Relaxed structures: Fm-3m Au(111) on Cmcm ZrTe5(010)

14 cells of Au(111) on 2 of ZrTe5(010), with [2-31] along [100]; the film is strained by +4.4% and +2.7% in the plane and −4.6% along its normal. The learned potential PET-MAD placed the film on the substrate, for up to three pairs of terminations. DFT then relaxed up to 6 Å on each side of the interface, with the rest of the substrate held and the rest of the film rigid, and the same atoms of each slab alone.

The interface (Au70Te40Zr8), relaxed in r2SCAN+rVV10:
118
Lattice="8.0318 0 0 0 13.6843 0 0 0 38.4" pbc="T T F"
Te 2.003 2.036 7.301
Te 6.019 2.036 7.301
Te 2 4.793 7.293
Te 6.016 4.793 7.293
Te 4.014 10.272 8.698
Te 8.03 10.272 8.698
Zr 4.009 3.423 8.99
Zr 8.025 3.423 8.99
Te 2.003 7.713 9.387
Te 6.019 7.713 9.387
Te 2.001 12.814 9.389
Te 6.017 12.814 9.389
Te 4.013 0.89 10.567
Te 8.029 0.89 10.567
Te 4.011 5.956 10.562
Te 8.026 5.956 10.562
Zr 2.009 10.264 10.929
Zr 6.025 10.264 10.929
Te 2.003 3.431 11.215
Te 6.019 3.431 11.215
Te 0 8.884 12.618
Te 4.016 8.884 12.618
Te 0 11.642 12.618
Te 4.016 11.642 12.618
Te 0 2.042 14.672
Te 4.016 2.042 14.672
Te 0 4.8 14.672
Te 4.016 4.8 14.672
Zr 2.01 3.427 16.295
Zr 6.027 3.421 16.321
Te 2.033 10.239 16.36
Te 6.033 10.278 16.418
Te 0.024 7.763 16.846
Te 0.025 12.779 16.833
Te 4.019 12.761 16.838
Te 4.023 7.755 16.855
Te 6.04 0.936 17.882
Te 2.03 0.99 17.864
Te 2.018 5.874 17.86
Te 6.029 5.892 17.918
Te 0.005 3.412 18.622
Te 4.032 3.418 18.621
Zr 0.099 10.28 18.643
Zr 3.963 10.246 18.654
Te 6.105 8.575 19.901
Te 6.012 11.992 19.981
Te 2.015 12.107 19.955
Te 1.97 8.398 20.119
Au 7.875 1.794 21.926
Au 4.937 2.792 21.872
Au 2.08 3.585 21.919
Au 7.21 4.474 21.896
Au 1.406 6.287 21.95
Au 5.528 0.079 22
Au 2.733 0.881 22.008
Au 4.263 5.502 22.02
Au 6.647 7.18 22.121
Au 3.86 8.419 22.149
Au 0.862 9.851 22.072
Au 6.097 10.307 22.119
Au 3.466 11.439 22.127
Au 0.407 12.738 22.123
Au 0.393 7.88 24.219
Au 7.242 0.108 24.325
Au 4.372 1.062 24.306
Au 1.468 2.001 24.301
Au 6.638 2.956 24.276
Au 3.751 3.903 24.301
Au 0.872 4.885 24.287
Au 6.057 5.789 24.346
Au 3.148 6.819 24.308
Au 5.559 8.756 24.335
Au 2.656 9.81 24.323
Au 7.816 10.863 24.339
Au 5.04 11.804 24.301
Au 2.166 12.771 24.305
Au 0.916 0.342 26.555
Au 6.079 1.32 26.555
Au 3.211 2.297 26.555
Au 0.342 3.275 26.555
Au 5.506 4.252 26.555
Au 2.637 5.23 26.555
Au 7.801 6.207 26.555
Au 4.932 7.184 26.555
Au 2.063 8.162 26.555
Au 7.227 9.139 26.555
Au 4.358 10.117 26.555
Au 1.49 11.094 26.555
Au 6.653 12.072 26.555
Au 3.785 13.049 26.555
Au 2.633 0.662 28.813
Au 7.796 1.64 28.813
Au 4.928 2.617 28.813
Au 2.059 3.595 28.813
Au 7.223 4.572 28.813
Au 4.354 5.55 28.813
Au 1.486 6.527 28.813
Au 6.649 7.505 28.813
Au 3.78 8.482 28.813
Au 0.912 9.459 28.813
Au 6.075 10.437 28.813
Au 3.207 11.414 28.813
Au 0.338 12.392 28.813
Au 5.502 13.369 28.813
Au 7.217 0.008 31.114
Au 4.349 0.985 31.114
Au 1.48 1.963 31.114
Au 6.644 2.94 31.114
Au 3.775 3.918 31.114
Au 0.907 4.895 31.114
Au 6.07 5.872 31.114
Au 3.201 6.85 31.114
Au 0.333 7.827 31.114
Au 5.496 8.805 31.114
Au 2.628 9.782 31.114
Au 7.791 10.76 31.114
Au 4.923 11.737 31.114
Au 2.054 12.715 31.114

The strained slab of Fm-3m Au(111) alone (Au70), relaxed in r2SCAN+rVV10:
70
Lattice="8.0318 0 0 0 13.6843 0 0 0 22.4" pbc="T T F"
Au 2.676 0.708 6.675
Au 7.84 1.685 6.675
Au 4.971 2.662 6.675
Au 2.103 3.64 6.675
Au 7.266 4.617 6.675
Au 4.397 5.595 6.675
Au 1.529 6.572 6.675
Au 6.692 7.55 6.675
Au 3.824 8.527 6.675
Au 0.955 9.505 6.675
Au 6.119 10.482 6.675
Au 3.25 11.459 6.675
Au 0.382 12.437 6.675
Au 5.545 13.414 6.675
Au 7.257 0.045 8.949
Au 4.389 1.022 8.949
Au 1.52 2 8.949
Au 6.683 2.977 8.949
Au 3.815 3.955 8.949
Au 0.946 4.932 8.949
Au 6.11 5.91 8.949
Au 3.241 6.887 8.949
Au 0.373 7.865 8.949
Au 5.536 8.842 8.949
Au 2.668 9.82 8.949
Au 7.831 10.797 8.949
Au 4.962 11.774 8.949
Au 2.094 12.752 8.949
Au 0.941 0.365 11.198
Au 6.104 1.342 11.198
Au 3.235 2.32 11.198
Au 0.367 3.297 11.198
Au 5.53 4.275 11.198
Au 2.662 5.252 11.198
Au 7.825 6.229 11.198
Au 4.956 7.207 11.198
Au 2.088 8.184 11.198
Au 7.251 9.162 11.198
Au 4.383 10.139 11.198
Au 1.514 11.117 11.198
Au 6.678 12.094 11.198
Au 3.809 13.072 11.198
Au 2.657 0.685 13.457
Au 7.821 1.662 13.457
Au 4.952 2.64 13.457
Au 2.084 3.617 13.457
Au 7.247 4.595 13.457
Au 4.378 5.572 13.457
Au 1.51 6.549 13.457
Au 6.673 7.527 13.457
Au 3.805 8.504 13.457
Au 0.936 9.482 13.457
Au 6.1 10.459 13.457
Au 3.231 11.437 13.457
Au 0.363 12.414 13.457
Au 5.526 13.392 13.457
Au 7.242 0.03 15.757
Au 4.373 1.008 15.757
Au 1.505 1.985 15.757
Au 6.668 2.962 15.757
Au 3.8 3.94 15.757
Au 0.931 4.917 15.757
Au 6.094 5.895 15.757
Au 3.226 6.872 15.757
Au 0.357 7.85 15.757
Au 5.521 8.827 15.757
Au 2.652 9.805 15.757
Au 7.816 10.782 15.757
Au 4.947 11.76 15.757
Au 2.079 12.737 15.757
